Relaxed structures from a DFT study of the etch step (*Si)GeI3 + HF(g) → *SiH + GeI3F(g) (HF breaking the last Ge-Si back bond) on Si(111), with one H on each top Si atom

They can include metastable forms and reference structures, such as a clean host or a free molecule. Learned potentials proposed many of the starting structures, and made any amorphous part.

A slab (1 F, 1 Ge, 18 H, 3 I and 54 Si atoms), relaxed in r2SCAN+rVV10 with the first 27 atoms held:
77
Lattice="11.531 0 0 -5.7655 9.9861 0 0 0 27.5" pbc="T T F"
H 1.922 1.11 6
H 5.765 1.11 6
H 9.609 1.11 6
H 0 4.438 6
H 3.844 4.438 6
H 7.687 4.438 6
H -1.922 7.767 6
H 1.922 7.767 6
H 5.766 7.767 6
Si 1.922 1.11 7.496
Si 5.765 1.11 7.496
Si 9.609 1.11 7.496
Si 0 4.438 7.496
Si 3.844 4.438 7.496
Si 7.687 4.438 7.496
Si -1.922 7.767 7.496
Si 1.922 7.767 7.496
Si 5.766 7.767 7.496
Si 0 0 8.28
Si 3.844 0 8.28
Si 7.687 0 8.28
Si -1.922 3.329 8.28
Si 1.922 3.329 8.28
Si 5.766 3.329 8.28
Si -3.844 6.657 8.28
Si 0 6.657 8.28
Si 3.844 6.657 8.28
Si 3.847 0.011 10.623
Si 7.692 0.002 10.628
Si 1.923 3.33 10.639
Si 5.767 3.329 10.639
Si 9.608 3.324 10.627
Si 0.008 6.651 10.624
Si 3.841 6.656 10.639
Si 7.679 6.654 10.623
Si 5.762 9.985 10.624
Si 0.001 2.214 11.415
Si 3.845 2.229 11.442
Si 7.689 2.218 11.428
Si 1.927 5.543 11.449
Si 5.759 5.544 11.44
Si -1.923 5.551 11.381
Si -3.838 8.877 11.378
Si -0.001 8.873 11.383
Si 3.845 8.876 11.424
Si -1.926 5.562 13.713
Si -3.824 8.873 13.708
Si -0.008 8.865 13.715
Si 0 2.212 13.764
Si 3.848 2.201 13.817
Si 7.69 2.216 13.785
Si 1.898 5.56 13.827
Si 5.784 5.56 13.812
Si 3.845 8.874 13.777
Si 1.912 1.08 14.522
Si 5.78 1.07 14.525
Si 9.614 1.106 14.539
Si -0.044 4.431 14.511
Si 7.721 4.443 14.528
Si -1.919 7.766 14.507
Si 1.904 7.797 14.537
Si 5.797 7.799 14.516
Si 3.844 4.443 14.555
H 1.901 0.991 16.01
H 5.784 0.962 16.009
H 9.624 1.109 16.035
H -0.165 4.422 15.99
H 7.807 4.492 16.014
H -1.931 7.773 15.998
H 1.836 7.869 16.019
H 5.892 7.856 16
Ge 3.873 4.474 17.009
F 0.114 6.485 17.555
H 0.572 5.719 17.829
I 5.805 3.229 18.091
I 1.796 3.405 18.101
I 3.919 6.781 18.075

A slab (1 F, 1 Ge, 18 H, 3 I and 54 Si atoms), relaxed in r2SCAN+rVV10 with the first 27 atoms held:
77
Lattice="11.531 0 0 -5.7655 9.9861 0 0 0 27.5" pbc="T T F"
H 1.922 1.11 6
H 5.765 1.11 6
H 9.609 1.11 6
H 0 4.438 6
H 3.844 4.438 6
H 7.687 4.438 6
H -1.922 7.767 6
H 1.922 7.767 6
H 5.766 7.767 6
Si 1.922 1.11 7.496
Si 5.765 1.11 7.496
Si 9.609 1.11 7.496
Si 0 4.438 7.496
Si 3.844 4.438 7.496
Si 7.687 4.438 7.496
Si -1.922 7.767 7.496
Si 1.922 7.767 7.496
Si 5.766 7.767 7.496
Si 0 0 8.28
Si 3.844 0 8.28
Si 7.687 0 8.28
Si -1.922 3.329 8.28
Si 1.922 3.329 8.28
Si 5.766 3.329 8.28
Si -3.844 6.657 8.28
Si 0 6.657 8.28
Si 3.844 6.657 8.28
Si 3.843 0.009 10.623
Si 7.692 0.002 10.628
Si 11.527 0.002 10.627
Si 1.923 3.328 10.639
Si 5.764 3.327 10.639
Si 9.607 3.325 10.625
Si 0.011 6.654 10.623
Si 3.845 6.658 10.639
Si 7.68 6.651 10.622
Si -0.003 2.22 11.42
Si 3.844 2.225 11.446
Si 7.688 2.219 11.427
Si 1.931 5.543 11.441
Si 5.76 5.542 11.44
Si -1.918 5.551 11.377
Si -3.841 8.873 11.379
Si -0.003 8.876 11.381
Si 3.844 8.877 11.429
Si -1.916 5.565 13.707
Si -3.833 8.865 13.709
Si -0.013 8.873 13.711
Si -0.004 2.22 13.771
Si 3.844 2.193 13.823
Si 7.687 2.218 13.782
Si 1.908 5.559 13.815
Si 5.787 5.556 13.812
Si 3.844 8.876 13.786
Si 1.899 1.071 14.513
Si 5.782 1.074 14.536
Si 9.61 1.111 14.542
Si -0.032 4.444 14.523
Si 7.732 4.446 14.518
Si -1.92 7.768 14.504
Si 1.895 7.796 14.524
Si 5.79 7.791 14.527
Si 3.848 4.435 14.554
H 1.849 0.964 15.993
H 5.797 0.97 16.019
H 9.615 1.115 16.037
H -0.117 4.486 16.011
H 7.832 4.503 16.002
H -1.92 7.76 15.996
H 5.88 7.841 16.013
H 1.802 7.851 16.008
Ge 3.885 4.447 17.005
F 3.733 0.182 17.695
H 3.313 0.989 17.899
I 1.91 3.198 18.089
I 5.898 3.319 18.069
I 3.792 6.743 18.086

A molecule (1 F, 1 Ge and 3 I atoms), relaxed in r2SCAN+rVV10:
5
pbc="F F F"
Ge 0.028 -0.019 -0.06
I 0.126 2.47 0.005
I -2.307 -0.885 -0.077
I 1.433 -1.081 1.702
F 0.721 -0.485 -1.57
